Relaxed point defects in Mg2HgZnS4 (I-42m)

Each is one defect in a periodic cell, named by the atoms that it adds and removes. Nearby atoms may have rearranged, and its site needn't be the most stable one. Unless it was free, the lattice is the bulk crystal's, which may come from another functional.

One S vacancy (Hg6Mg12S23Zn6, charge +2), relaxed in r2SCAN:
47
Lattice="2.8454 -8.5362 -5.5764 2.8454 8.5362 -5.5764 8.5362 -2.8454 5.5764" pbc="T T T"
Mg 5.704 -2.869 -8.376
S 7.01 -4.393 -7.023
S 4.387 -1.303 -7.028
S 4.375 4.328 -6.956
S 10.007 -1.331 -6.945
Zn 5.691 -5.686 -5.607
Hg 8.514 -2.97 -5.589
Zn 5.339 -0.359 -5.227
S 7.033 -6.97 -4.189
S 4.423 -4.317 -4.197
S 7.045 -1.355 -4.159
S 12.693 -1.366 -4.217
S 4.337 1.346 -4.172
S 4.32 6.997 -4.227
S 10.066 -4.369 -4.147
S 10.102 1.305 -4.143
S 6.994 4.404 -4.147
Mg 6.026 -8.837 -3.172
Mg 2.563 -5.349 -3.179
Mg 8.562 -5.701 -2.777
Mg 11.359 -2.821 -2.79
Mg 2.823 0.022 -2.762
Mg 8.523 0.016 -2.775
Mg 5.705 2.82 -2.782
Mg 5.707 -2.839 -2.731
Mg 11.41 2.859 -2.725
Mg 8.54 5.71 -2.717
S 9.866 -7.225 -1.406
S 7.25 -4.163 -1.405
S 4.172 -1.499 -1.408
S 9.837 -1.523 -1.422
S 7.233 1.541 -1.41
S 1.514 1.551 -1.412
S 9.838 4.143 -1.408
Zn 8.536 -8.545 -0.041
Hg 11.348 -5.663 -0.047
Zn 2.848 -2.833 -0.049
Zn 8.557 -2.818 0.025
Hg 5.748 0.009 -0.042
Hg 11.282 -0.002 -0.019
Zn 8.533 2.844 0.031
Hg 6.026 -5.353 0.397
S 9.865 -4.172 1.424
S 7.187 -1.537 1.422
S 9.854 1.526 1.42
Mg 8.526 -0.003 2.767
Hg 8.536 -2.841 5.442

One S vacancy (Hg6Mg12S23Zn6, charge -2), relaxed in r2SCAN:
47
Lattice="2.8454 -8.5362 -5.5764 2.8454 8.5362 -5.5764 8.5362 -2.8454 5.5764" pbc="T T T"
Hg 5.705 -0.011 -11.074
Mg 5.695 -2.839 -8.33
Mg 8.373 0.171 -8.054
Mg 5.798 2.564 -8.025
S 7.009 -4.399 -6.958
S 4.284 -1.42 -6.956
S 10.016 -1.336 -6.959
S 4.457 4.394 -6.954
Zn 5.793 0.317 -6.155
Hg 2.84 -2.976 -5.558
Hg 2.912 2.868 -5.583
Zn 5.663 -5.699 -5.518
Hg 8.481 -2.82 -5.464
Zn 11.336 -0.016 -5.499
Zn 5.764 5.703 -5.48
S 6.932 -1.163 -4.337
S 10.057 -4.39 -4.173
S 4.433 1.322 -4.234
S 7.098 4.297 -4.229
S 6.956 -7.042 -4.088
S 12.732 -1.319 -4.111
S 10.067 1.342 -4.142
S 4.422 7.069 -4.059
S 4.326 -4.478 -4.029
Mg 5.713 -2.766 -2.874
Mg 8.523 0.012 -2.854
Mg 11.387 -2.868 -2.764
Mg 2.887 0.04 -2.84
Mg 5.715 2.871 -2.839
Mg 8.498 5.667 -2.811
Mg 8.479 -5.649 -2.744
S 7.31 -3.953 -1.522
S 9.785 -7.254 -1.42
S 4.17 -1.489 -1.422
S 9.895 -1.458 -1.42
S 1.526 1.516 -1.409
S 7.197 1.513 -1.399
S 9.887 4.175 -1.399
Hg 5.489 -6.14 -0.704
Zn 8.573 -2.806 -0.012
Hg 5.648 0.017 0.046
Zn 8.546 2.839 -0.013
S 9.875 -4.158 1.417
S 7.216 -1.51 1.431
S 9.871 1.524 1.421
Mg 8.569 -5.723 2.781
Mg 8.527 0.012 2.811

One Mg vacancy (Hg6Mg11S24Zn6, charge -2), relaxed in r2SCAN:
47
Lattice="2.8454 -8.5362 -5.5764 2.8454 8.5362 -5.5764 8.5362 -2.8454 5.5764" pbc="T T T"
Mg 5.683 -2.822 -8.378
Mg 8.487 0.041 -8.343
S 4.447 4.368 -7.053
S 7.018 -4.368 -7.012
S 4.345 -1.337 -6.985
S 10.058 -1.309 -7.011
S 6.934 1.318 -7.046
Hg 8.434 2.72 -5.692
Hg 2.968 2.932 -5.718
Zn 5.659 -5.647 -5.552
Hg 8.53 -2.821 -5.605
Zn 5.727 0.016 -5.616
Zn 5.639 5.659 -5.601
Hg 2.956 -2.964 -5.482
Zn 11.406 -0.032 -5.533
Hg 14.126 -2.732 -5.438
S 7.031 -7.01 -4.164
S 10.053 -4.356 -4.167
S 4.361 1.311 -4.171
S 10.049 1.34 -4.161
S 7.026 4.369 -4.173
S 4.365 7.029 -4.178
S 4.37 -4.449 -4.112
S 7.015 -1.333 -4.146
S 12.697 -1.245 -4.099
Mg 8.54 -5.684 -2.771
Mg 5.663 -2.903 -2.821
Mg 11.411 -2.801 -2.807
Mg 2.837 -0.004 -2.798
Mg 8.555 -0.003 -2.787
Mg 5.695 2.842 -2.822
Mg 11.422 2.82 -2.755
Mg 8.536 5.673 -2.787
S 9.858 -7.212 -1.413
S 7.202 -4.178 -1.392
S 4.173 -1.528 -1.422
S 9.857 -1.521 -1.387
S 1.524 1.507 -1.406
S 7.214 1.525 -1.409
S 9.873 4.172 -1.404
Zn 8.54 -2.864 0.007
Hg 5.665 -0.012 -0.013
Zn 8.553 2.852 0.01
S 9.871 -4.186 1.397
S 7.215 -1.522 1.417
S 9.868 1.505 1.408
Mg 8.546 0 2.806

One interstitial S atom (Hg6Mg12S25Zn6, charge -2), loosely relaxed in r2SCAN:
49
Lattice="2.8454 -8.5362 -5.5764 2.8454 8.5362 -5.5764 8.5362 -2.8454 5.5764" pbc="T T T"
Mg 5.772 -2.786 -8.224
Mg 8.51 -0.052 -8.218
S 10.14 -1.425 -6.996
S 4.308 4.362 -7.032
S 7.083 -4.326 -6.862
S 4.378 -1.282 -6.887
S 6.98 1.3 -6.873
Hg 2.977 -8.376 -5.585
Zn 5.613 -5.649 -5.568
Zn 5.523 5.752 -5.623
Hg 8.619 -2.784 -5.447
Zn 5.672 0.019 -5.449
S 6.882 4.439 -4.367
S 10.163 1.286 -4.282
S 6.652 -7.015 -4.082
S 4.354 -4.307 -4.126
S 12.772 -1.292 -4.077
S 4.322 1.352 -4.111
S 4.366 7.049 -4.098
S 10.157 -4.199 -4.046
S 7.027 -1.272 -4.049
Mg 8.636 -5.95 -3.066
Mg 5.647 2.954 -2.854
Mg 5.769 -2.906 -2.755
Mg 2.743 0.072 -2.807
Mg 8.583 0.148 -2.789
Mg 11.305 2.87 -2.795
Mg 2.91 -5.677 -2.725
Mg 11.416 -2.724 -2.652
Mg 8.467 5.242 -2.654
S 7.749 2.252 -2.083
S 7.319 -4.314 -1.53
S 4.05 -1.579 -1.543
S 1.475 1.671 -1.508
S 9.924 -7.25 -1.358
S 9.784 -1.446 -1.334
S 10.078 4.185 -1.154
Hg 5.452 -0.263 -0.129
Zn 8.641 -8.602 -0.026
Hg 11.344 -5.713 0.008
Hg 5.73 -5.642 0.011
Zn 8.475 -2.962 -0.018
Hg 11.328 0.079 0.042
Zn 8.54 2.805 0.094
S 7.015 1.158 0.865
S 9.876 -4.199 1.414
S 7.117 -2.029 1.537
S 10.043 1.568 1.577
Mg 8.318 -0.061 2.526

One interstitial S atom (Hg6Mg12S25Zn6, charge -1, atomic moments summing to 0.7 μB), relaxed in r2SCAN:
49
Lattice="2.8454 -8.5362 -5.5764 2.8454 8.5362 -5.5764 8.5362 -2.8454 5.5764" pbc="T T T"
Mg 5.788 -2.785 -8.201
Mg 8.456 -0.026 -8.22
S 10.082 -1.352 -6.963
S 4.315 4.333 -6.98
S 4.396 -1.273 -6.891
S 6.954 1.328 -6.869
S 7.083 -4.34 -6.848
Hg 2.993 -8.363 -5.572
Zn 5.595 -5.676 -5.589
Hg 2.814 2.873 -5.508
Zn 5.562 5.644 -5.526
Hg 8.596 -2.786 -5.449
Zn 5.674 0.027 -5.433
S 4.325 -4.318 -4.178
S 10.119 1.331 -4.226
S 6.968 4.363 -4.227
S 6.662 -7.042 -4.103
S 10.186 -4.183 -4.054
S 12.76 -1.267 -4.122
S 4.338 1.336 -4.062
S 4.36 7.036 -4.113
S 7.025 -1.282 -4.047
Mg 8.613 -5.895 -3.131
Mg 5.728 -2.912 -2.788
Mg 2.743 0.023 -2.799
Mg 8.618 0.058 -2.775
Mg 5.663 2.906 -2.771
Mg 2.892 -5.664 -2.747
Mg 11.456 -2.708 -2.655
Mg 8.489 5.484 -2.66
S 7.65 2.01 -1.783
S 7.308 -4.293 -1.564
S 9.86 -7.255 -1.464
S 3.998 -1.669 -1.514
S 1.464 1.66 -1.546
S 9.822 -1.485 -1.316
S 10.058 4.248 -1.269
Hg 11.331 -5.739 -0.097
Hg 5.754 -5.638 -0.062
Hg 5.347 -0.348 -0.057
Zn 8.598 -8.539 -0.018
Zn 8.493 -2.989 -0.032
Zn 8.741 3.005 0.179
S 6.98 1.197 0.681
S 9.889 -4.23 1.379
S 7.147 -1.931 1.471
S 10.049 1.603 1.553
Mg 8.357 -0.009 2.464
Mg 8.524 -5.676 2.792

One interstitial Mg atom (Hg6Mg13S24Zn6, charge +2), loosely relaxed in r2SCAN:
49
Lattice="2.8454 -8.5362 -5.5764 2.8454 8.5362 -5.5764 8.5362 -2.8454 5.5764" pbc="T T T"
Hg 5.668 0.008 -11.051
Mg 5.686 -2.84 -8.334
Mg 8.489 0.014 -8.332
S 6.995 -4.404 -7.004
S 4.316 -1.315 -7.018
S 10.064 -1.284 -7.003
S 6.957 1.337 -6.984
S 4.379 4.429 -7.01
Hg 8.529 -2.837 -5.704
Hg 2.863 -2.823 -5.557
Zn 5.665 -0.031 -5.619
Zn 11.361 0.018 -5.563
Hg 3.179 2.824 -5.579
Zn 5.676 -5.652 -5.537
Zn 5.686 5.687 -5.523
S 4.356 -4.343 -4.16
S 10.016 -4.304 -4.165
S 6.985 -1.363 -4.249
S 10.056 1.385 -4.209
S 6.983 -6.94 -4.077
S 12.671 -1.287 -4.146
S 4.399 1.26 -4.107
S 7.028 4.37 -4.147
S 4.356 6.997 -4.138
Mg 8.512 0.008 -3.043
Mg 2.842 -5.668 -2.808
Mg 8.569 -5.653 -2.75
Mg 5.713 -2.85 -2.819
Mg 11.367 -2.813 -2.804
Mg 2.808 -0.01 -2.755
Mg 5.701 2.857 -2.789
Mg 11.341 2.871 -2.787
Mg 8.518 5.717 -2.777
S 7.193 -4.158 -1.409
S 4.147 -1.58 -1.436
S 9.797 -1.436 -1.388
S 7.247 1.467 -1.382
S 9.865 4.225 -1.404
S 9.835 -7.167 -1.348
S 1.555 1.48 -1.313
Hg 5.642 -5.688 -0.056
Zn 8.523 -2.984 0.024
Hg 5.305 0.032 0.012
Mg 8.524 0.018 0.017
Zn 8.526 3.029 0.018
S 9.861 -4.171 1.437
S 7.255 -1.438 1.416
S 9.811 1.465 1.411
Mg 8.548 0 3.065

One interstitial Hg atom (Hg7Mg12S24Zn6, charge +2), loosely relaxed in r2SCAN:
49
Lattice="2.8454 -8.5362 -5.5764 2.8454 8.5362 -5.5764 8.5362 -2.8454 5.5764" pbc="T T T"
Hg 5.652 -0.031 -11.029
Mg 5.7 -2.841 -8.29
Mg 5.667 2.848 -8.337
Mg 8.406 -0.006 -8.178
S 7.054 -4.376 -6.949
S 4.371 -1.309 -6.937
S 10.056 -1.33 -6.942
S 6.932 1.366 -6.879
S 4.395 4.397 -6.941
Zn 5.705 -5.7 -5.634
Hg 2.858 -2.826 -5.58
Hg 8.528 2.837 -5.558
Hg 2.867 2.889 -5.575
Hg 8.546 -2.87 -5.527
Zn 5.654 0.005 -5.5
Zn 11.4 -0.003 -5.55
Zn 5.648 5.683 -5.457
S 4.324 -4.458 -4.24
S 10.106 1.363 -4.2
S 7.082 4.444 -4.153
S 10.046 -4.359 -4.08
S 7.021 -1.313 -4.122
S 12.686 -1.318 -4.13
S 4.353 1.337 -4.091
S 4.38 7.019 -4.08
S 6.892 -6.87 -3.898
Mg 5.663 -2.959 -2.937
Mg 2.712 -0.023 -2.914
Mg 8.653 0.01 -2.862
Mg 5.706 2.962 -2.86
Mg 11.391 -2.823 -2.729
Mg 11.382 2.834 -2.745
Mg 8.545 -5.542 -2.591
Mg 8.546 5.563 -2.588
S 4.014 -1.672 -1.599
S 7.337 1.643 -1.499
S 9.861 -7.227 -1.409
S 7.114 -4.066 -1.355
S 9.866 -1.474 -1.371
Hg 5.654 -0.009 -1.38
S 1.595 1.38 -1.298
S 9.879 4.066 -1.269
Zn 8.542 -2.826 -0.059
Zn 8.588 2.844 0.222
S 9.768 -4.209 1.344
Hg 5.73 0.022 1.538
S 9.889 1.466 1.524
S 7.369 -1.658 1.68
Mg 8.697 -0.024 3.006

S in place of one Mg atom (Hg6Mg11S25Zn6, charge +2), loosely relaxed in r2SCAN:
48
Lattice="2.8454 -8.5362 -5.5764 2.8454 8.5362 -5.5764 8.5362 -2.8454 5.5764" pbc="T T T"
Mg 5.7 -2.872 -8.346
Mg 8.551 -0.068 -8.345
S 4.596 4.216 -7.214
S 10.091 -1.372 -6.974
S 4.41 -1.278 -7.004
S 6.945 -4.355 -6.875
S 7.128 1.207 -6.843
Zn 5.67 -5.797 -5.574
Hg 8.559 -2.836 -5.544
Zn 5.71 -0.023 -5.506
Hg 8.577 2.803 -5.542
S 12.768 -1.242 -4.284
S 10.126 -4.338 -4.162
S 4.377 6.947 -4.189
S 6.962 -7.012 -4.126
S 4.111 -4.359 -4.142
S 6.968 -1.399 -4.121
S 4.4 1.335 -4.127
S 10.07 1.272 -4.125
S 7.047 4.322 -4.115
S 2.87 -5.528 -2.87
Mg 8.52 -5.639 -2.849
Mg 11.443 -2.781 -2.815
Mg 2.858 0.016 -2.769
Mg 8.472 -0.002 -2.786
Mg 5.664 -2.852 -2.684
Mg 5.647 2.895 -2.704
S 9.819 -7.191 -1.47
S 9.831 -1.552 -1.462
S 7.193 -4.198 -1.395
S 4.173 -1.48 -1.386
S 1.494 1.544 -1.439
S 7.193 1.541 -1.4
S 9.926 4.105 -1.415
Hg 11.137 -5.428 -0.31
Zn 8.484 -8.476 -0.056
Hg 0.09 -0.076 -0.097
Zn 8.476 -2.827 -0.017
Hg 5.704 0.064 0.045
Zn 8.531 2.843 -0.015
Zn 3.067 -2.765 0.127
Hg 11.161 -0.286 0.221
S 9.853 -4.104 1.407
S 7.198 -1.508 1.404
S 9.888 1.529 1.383
Mg 8.557 -5.694 2.681
Mg 5.747 -2.876 2.809
Mg 8.515 0.028 2.753

S in place of one Mg atom (Hg6Mg11S25Zn6, charge +4), relaxed in r2SCAN:
48
Lattice="2.8454 -8.5362 -5.5764 2.8454 8.5362 -5.5764 8.5362 -2.8454 5.5764" pbc="T T T"
Mg 5.687 -2.924 -8.326
S 4.615 4.036 -7.158
S 6.805 1.594 -7.15
S 4.387 -1.301 -7.03
S 10.039 -1.318 -6.936
S 6.932 -4.366 -6.835
Zn 5.782 -5.938 -5.619
Hg 8.529 -2.853 -5.507
Zn 5.473 -0.057 -5.462
S 10.175 -4.269 -4.187
S 6.913 -1.326 -4.204
S 9.981 1.293 -4.182
S 7.043 -7.059 -4.124
S 13.044 -1.096 -4.055
S 4.348 1.396 -4.135
S 4.382 6.922 -4.131
S 4.084 -4.619 -4.026
S 7.046 4.337 -4.044
Mg 8.603 -5.642 -2.911
Mg 5.704 -8.569 -2.837
S 2.86 -5.704 -2.802
Mg 11.442 -2.755 -2.772
Mg 2.868 -0.004 -2.794
Mg 8.405 0.007 -2.789
Mg 5.657 -2.842 -2.729
Mg 5.63 2.88 -2.661
Mg 8.597 5.699 -2.691
S 9.861 -7.19 -1.47
S 7.255 -4.165 -1.493
S 9.809 -1.527 -1.491
S 4.159 -1.517 -1.399
S 1.505 1.514 -1.442
S 7.187 1.55 -1.379
S 9.935 4.05 -1.434
Hg 11.096 -5.399 -0.302
Hg 0.303 -0.312 -0.308
Zn 8.378 -8.309 -0.168
Zn 8.502 -2.821 -0.026
Hg 5.759 -0.012 0.013
Zn 8.534 2.837 0.002
Hg 5.929 -5.366 0.2
Zn 3.135 -2.713 0.211
Hg 11.065 -0.259 0.221
S 9.839 -4.14 1.417
S 7.201 -1.56 1.412
S 9.85 1.532 1.418
Mg 8.58 -5.784 2.675
Mg 8.509 -0.017 2.746

S in place of one Mg atom (Hg6Mg11S25Zn6, charge -2), loosely relaxed in r2SCAN:
48
Lattice="2.8454 -8.5362 -5.5764 2.8454 8.5362 -5.5764 8.5362 -2.8454 5.5764" pbc="T T T"
Mg 5.711 -2.834 -8.389
S 7.081 -4.398 -7.099
S 4.382 -1.319 -7.029
S 10.069 -1.327 -7.022
S 6.936 1.341 -6.987
S 3.988 4.613 -6.339
Zn 5.72 -5.73 -5.714
Hg 8.514 2.699 -5.691
Hg 2.91 -2.919 -5.615
Hg 8.541 -2.856 -5.628
Hg 14.096 -2.86 -5.567
Zn 5.795 -0.069 -5.619
Zn 11.432 -0.081 -5.539
Hg 2.815 2.553 -5.464
Zn 5.741 5.776 -5.312
S 4.464 -4.412 -4.383
S 7.039 -6.993 -4.203
S 10.097 -4.386 -4.228
S 12.757 -1.335 -4.187
S 10.084 1.283 -4.171
S 7.021 -1.416 -4.131
S 4.439 1.157 -4.091
S 7.104 4.33 -4.141
S 4.378 7.153 -4.052
Mg 11.453 -2.836 -2.88
Mg 8.561 -5.677 -2.831
Mg 5.565 -2.975 -2.83
Mg 2.832 -0.127 -2.786
Mg 8.559 -0.032 -2.824
Mg 5.755 2.792 -2.843
Mg 5.684 -8.407 -2.705
S 2.303 -4.285 -2.471
S 9.853 -1.59 -1.464
S 1.53 1.435 -1.48
S 9.925 4.082 -1.521
S 9.817 -7.23 -1.445
S 7.185 -4.201 -1.445
S 7.25 1.479 -1.42
S 4.157 -1.591 -1.346
Zn 8.493 -2.87 -0.046
Hg 5.66 -0.019 -0.036
Zn 8.617 2.817 -0.044
S 9.868 -4.155 1.291
S 7.223 -1.526 1.389
S 9.842 1.499 1.456
Mg 8.762 -5.828 2.694
Mg 5.74 -2.866 2.804
Mg 8.529 -0.019 2.814

S in place of one Mg atom (Hg6Mg11S25Zn6, charge +3, atomic moments summing to 0.7 μB), relaxed in r2SCAN:
48
Lattice="2.8454 -8.5362 -5.5764 2.8454 8.5362 -5.5764 8.5362 -2.8454 5.5764" pbc="T T T"
Mg 5.685 -2.893 -8.317
Mg 8.628 -0.091 -8.331
S 4.51 4.135 -7.275
S 4.398 -1.276 -7.007
S 10.136 -1.375 -6.897
S 6.946 -4.349 -6.842
S 7.153 1.168 -6.799
Zn 5.725 -5.861 -5.599
Hg 8.553 -2.843 -5.492
Zn 5.653 -0.047 -5.484
S 4.021 -4.467 -4.164
S 10.171 -4.296 -4.152
S 12.925 -1.054 -4.181
S 9.979 1.293 -4.169
S 6.992 -7.027 -4.119
S 6.927 -1.408 -4.117
S 4.4 1.363 -4.134
S 7.06 4.334 -4.075
S 4.4 6.939 -4.119
S 2.758 -5.597 -2.931
Mg 8.545 -5.61 -2.88
Mg 11.453 -2.75 -2.776
Mg 2.866 0.015 -2.81
Mg 8.425 -0.006 -2.777
Mg 5.595 -2.894 -2.712
Mg 5.639 2.904 -2.683
S 9.829 -7.167 -1.491
S 9.814 -1.539 -1.473
S 1.504 1.544 -1.462
S 7.19 -4.175 -1.439
S 4.135 -1.498 -1.395
S 7.193 1.561 -1.385
S 9.94 4.091 -1.398
Hg 11.117 -5.406 -0.296
Hg 0.308 -0.252 -0.258
Zn 8.455 -8.352 -0.084
Hg 5.714 -5.622 0.004
Zn 8.465 -2.824 -0.026
Hg 5.715 0.044 0.007
Zn 8.538 2.842 0.011
Zn 3.122 -2.715 0.209
Hg 11.142 -0.279 0.21
S 9.829 -4.104 1.405
S 7.188 -1.513 1.396
S 9.89 1.528 1.395
Mg 8.516 -5.711 2.641
Mg 8.502 0.024 2.735
Mg 5.777 -2.865 2.842

S in place of one Mg atom (Hg6Mg11S25Zn6, charge +1, atomic moments summing to 0.7 μB), relaxed in r2SCAN:
48
Lattice="2.8454 -8.5362 -5.5764 2.8454 8.5362 -5.5764 8.5362 -2.8454 5.5764" pbc="T T T"
Mg 5.71 -2.87 -8.363
Mg 8.509 -0.093 -8.374
S 4.601 4.455 -7.176
S 10.065 -1.397 -7.035
S 4.387 -1.333 -6.994
S 6.959 -4.368 -6.902
S 7.041 1.136 -6.921
Zn 5.659 -5.752 -5.557
Hg 8.592 -2.855 -5.563
Zn 11.353 -0.095 -5.591
Hg 8.492 2.686 -5.631
Zn 5.709 -0.073 -5.516
S 12.658 -1.42 -4.254
S 10.072 -4.423 -4.162
S 10.094 1.267 -4.176
S 7.058 4.31 -4.17
S 4.365 6.934 -4.226
S 6.934 -6.994 -4.104
S 4.244 -4.117 -4.134
S 7.039 -1.379 -4.126
S 4.407 1.315 -4.127
Mg 8.499 -5.68 -2.787
S 2.984 -5.192 -2.824
Mg 11.398 -2.871 -2.818
Mg 8.529 0.026 -2.8
Mg 2.858 0.023 -2.729
Mg 5.673 2.899 -2.741
Mg 5.756 -2.769 -2.637
S 9.83 -1.558 -1.462
S 9.917 4.099 -1.455
S 9.8 -7.247 -1.431
S 4.219 -1.435 -1.35
S 1.487 1.539 -1.391
S 7.204 1.539 -1.416
S 7.191 -4.213 -1.349
Hg 11.149 -5.511 -0.26
Zn 8.483 -2.82 -0.004
Zn 8.549 2.848 -0.041
Hg 11.353 5.657 0.005
Zn 3.016 -2.804 0.059
Hg 5.709 0.112 0.079
Hg 11.178 -0.3 0.217
S 9.871 -4.078 1.403
S 7.206 -1.489 1.413
S 9.887 1.516 1.377
Mg 8.54 -5.672 2.64
Mg 5.738 -2.896 2.771
Mg 8.53 0.023 2.788

S in place of one Mg atom (Hg6Mg11S25Zn6, charge -1, atomic moments summing to 0.7 μB), loosely relaxed in r2SCAN:
48
Lattice="2.8454 -8.5362 -5.5764 2.8454 8.5362 -5.5764 8.5362 -2.8454 5.5764" pbc="T T T"
Mg 5.718 -2.835 -8.36
S 7.072 -4.385 -7.053
S 4.394 -1.312 -7.016
S 10.07 -1.334 -7.045
S 6.948 1.308 -7.045
S 4.03 4.595 -6.499
Zn 5.726 -5.701 -5.638
Hg 2.948 -2.914 -5.607
Hg 8.571 -2.846 -5.624
Hg 14.175 -2.832 -5.575
Zn 5.806 -0.043 -5.625
Zn 11.377 -0.033 -5.582
Zn 5.792 5.753 -5.39
Hg 2.721 2.6 -5.292
S 4.455 -4.391 -4.274
S 7.049 -7.019 -4.197
S 10.104 -4.366 -4.198
S 7.056 -1.37 -4.15
S 12.707 -1.323 -4.227
S 10.032 1.298 -4.204
S 7.1 4.318 -4.164
S 4.444 1.215 -4.112
S 4.378 7.072 -4.124
Mg 5.68 -8.467 -2.751
Mg 8.57 -5.684 -2.825
Mg 5.694 -2.926 -2.839
Mg 11.446 -2.82 -2.829
Mg 2.861 -0.08 -2.771
Mg 8.564 -0.015 -2.797
Mg 5.754 2.819 -2.811
S 2.037 -4.725 -2.641
S 1.551 1.482 -1.455
S 9.905 4.125 -1.479
S 9.84 -7.211 -1.423
S 7.231 -4.198 -1.425
S 4.182 -1.609 -1.401
S 9.88 -1.549 -1.414
S 7.237 1.484 -1.401
Hg 5.641 -5.827 -0.183
Zn 8.547 -2.892 -0.014
Hg 5.688 -0.037 -0.002
Zn 8.58 2.849 -0.043
S 9.909 -4.186 1.359
S 7.245 -1.54 1.395
S 9.833 1.525 1.462
Mg 8.628 -5.784 2.679
Mg 5.733 -2.87 2.783
Mg 8.517 -0.018 2.828

S in place of one Hg atom (Hg5Mg12S25Zn6, charge +2), loosely relaxed in r2SCAN:
48
Lattice="2.8454 -8.5362 -5.5764 2.8454 8.5362 -5.5764 8.5362 -2.8454 5.5764" pbc="T T T"
Mg 5.693 -2.859 -8.365
Mg 8.491 -0.011 -8.392
S 6.944 -4.445 -6.989
S 4.398 -1.283 -7.036
S 9.999 -1.307 -6.984
S 6.979 1.315 -7.005
S 4.392 4.329 -6.965
Hg 8.453 -2.84 -5.615
Hg 2.868 2.768 -5.619
Zn 5.671 0.018 -5.549
Zn 5.789 -5.575 -5.354
S 12.65 -1.28 -4.328
S 7.034 -7.064 -4.173
S 4.306 -4.322 -4.178
S 10.024 -4.342 -4.189
S 7.012 -1.305 -4.172
S 4.417 6.917 -4.248
S 4.335 1.308 -4.099
S 10.068 1.394 -4.128
S 7.087 4.338 -4.105
Mg 2.839 -5.701 -2.816
Mg 8.511 -5.672 -2.801
Mg 5.694 -2.834 -2.807
Mg 11.379 -2.85 -2.828
Mg 2.857 -0.116 -2.8
Mg 8.562 -0.003 -2.809
Mg 5.701 2.834 -2.77
S 9.834 -7.183 -1.433
S 7.201 -4.161 -1.434
S 4.195 -1.54 -1.392
S 9.877 -1.531 -1.448
S 7.31 1.58 -1.413
S 1.237 1.257 -1.206
S 10.121 4.457 -1.201
Zn 8.428 -8.426 -0.068
Hg 5.687 -5.697 -0.076
Hg 11.391 -5.635 -0.12
Zn 8.546 -2.855 -0.052
Hg 5.739 0.021 -0.085
S 11.346 -11.354 -0.033
Zn 2.95 -2.939 -0.005
Zn 8.439 2.688 0.247
S 9.866 -4.166 1.365
S 7.224 -1.528 1.355
S 9.892 1.423 1.477
Mg 8.667 -5.697 2.776
Mg 5.673 -2.719 2.762
Mg 8.424 -0.016 2.784

S in place of one Zn atom (Hg6Mg12S25Zn5, charge +4), loosely relaxed in r2SCAN:
48
Lattice="2.8454 -8.5362 -5.5764 2.8454 8.5362 -5.5764 8.5362 -2.8454 5.5764" pbc="T T T"
Mg 5.841 -2.9 -8.39
Mg 8.577 -0.138 -8.386
Mg 5.598 2.819 -8.34
S 7.024 -4.489 -6.998
S 4.392 4.418 -6.993
S 10.063 -1.341 -6.926
S 4.482 -1.22 -6.736
S 6.912 1.182 -6.704
Hg 8.851 -3.223 -5.877
Zn 5.696 -5.803 -5.556
S 5.676 -0.016 -5.591
Zn 11.421 -0.033 -5.549
S 4.475 1.189 -4.464
S 6.857 -1.216 -4.437
S 12.765 -1.364 -4.189
S 10.1 1.347 -4.183
S 6.998 4.421 -4.168
S 4.331 7.048 -4.192
S 6.964 -7.03 -4.068
S 4.367 -4.485 -4.126
S 10.105 -4.397 -4.057
Mg 5.535 -2.892 -2.751
Mg 11.342 -2.712 -2.835
Mg 2.8 -0.119 -2.781
Mg 8.504 0.157 -2.818
Mg 5.802 2.837 -2.796
Mg 8.525 -5.72 -2.748
S 7.221 -4.083 -1.499
S 9.777 -1.451 -1.495
S 1.593 1.507 -1.478
S 9.852 -7.268 -1.42
S 4.187 -1.476 -1.392
S 7.186 1.522 -1.351
S 9.817 4.153 -1.412
Hg 11.041 0.367 -0.341
Zn 8.495 -2.768 -0.052
Zn 2.845 -2.77 0.003
Zn 8.547 2.856 0.045
Hg 5.673 0.02 0.112
Hg 11.095 -6.023 0.343
Hg 6 -5.345 0.298
S 9.829 -4.133 1.331
S 7.228 -1.515 1.404
S 9.865 1.576 1.497
Mg 8.542 -5.621 2.795
Mg 5.721 -2.8 2.795
Mg 8.554 -0.03 2.789
Hg 8.549 -2.849 5.408

S in place of one Zn atom (Hg6Mg12S25Zn5, charge +3, atomic moments summing to 0.7 μB), relaxed in r2SCAN:
48
Lattice="2.8454 -8.5362 -5.5764 2.8454 8.5362 -5.5764 8.5362 -2.8454 5.5764" pbc="T T T"
Mg 5.808 -2.851 -8.339
S 7.257 1.53 -7.135
S 7.038 -4.474 -7.026
S 10.082 -1.335 -6.962
S 4.382 4.423 -6.993
S 4.416 -1.276 -6.674
Hg 8.842 -3.184 -5.885
Zn 5.712 -5.768 -5.574
S 5.623 -0.068 -5.462
Zn 11.389 -0.021 -5.538
Zn 5.676 5.71 -5.505
S 6.811 -1.311 -4.311
S 4.377 1.119 -4.312
S 7.044 -7.004 -4.156
S 4.384 -4.41 -4.201
S 12.739 -1.335 -4.164
S 10.063 1.339 -4.181
S 7.02 4.372 -4.153
S 4.343 7.048 -4.155
S 10.121 -4.367 -4.063
Mg 5.777 -8.595 -2.85
Mg 2.807 -5.655 -2.82
Mg 8.532 -5.692 -2.766
Mg 11.383 -2.731 -2.774
Mg 8.497 0.097 -2.836
Mg 5.78 2.798 -2.822
Mg 11.337 2.888 -2.783
Mg 5.543 -2.911 -2.717
Mg 2.77 -0.141 -2.711
S 7.24 -4.087 -1.47
S 9.779 -1.476 -1.462
S 9.83 -7.257 -1.427
S 1.565 1.512 -1.44
S 7.22 1.523 -1.373
S 9.83 4.165 -1.382
S 4.16 -1.527 -1.346
Hg 11.071 0.334 -0.325
Zn 8.488 -2.788 -0.004
Hg 5.71 -0.003 0.032
Hg 5.815 -5.541 0.059
Zn 8.551 2.857 0.051
Hg 11.095 -5.951 0.278
S 9.801 -4.142 1.384
S 7.224 -1.503 1.419
S 9.874 1.579 1.509
Mg 5.727 -2.838 2.78
Mg 8.55 -0.019 2.804
Hg 8.536 -2.842 5.503
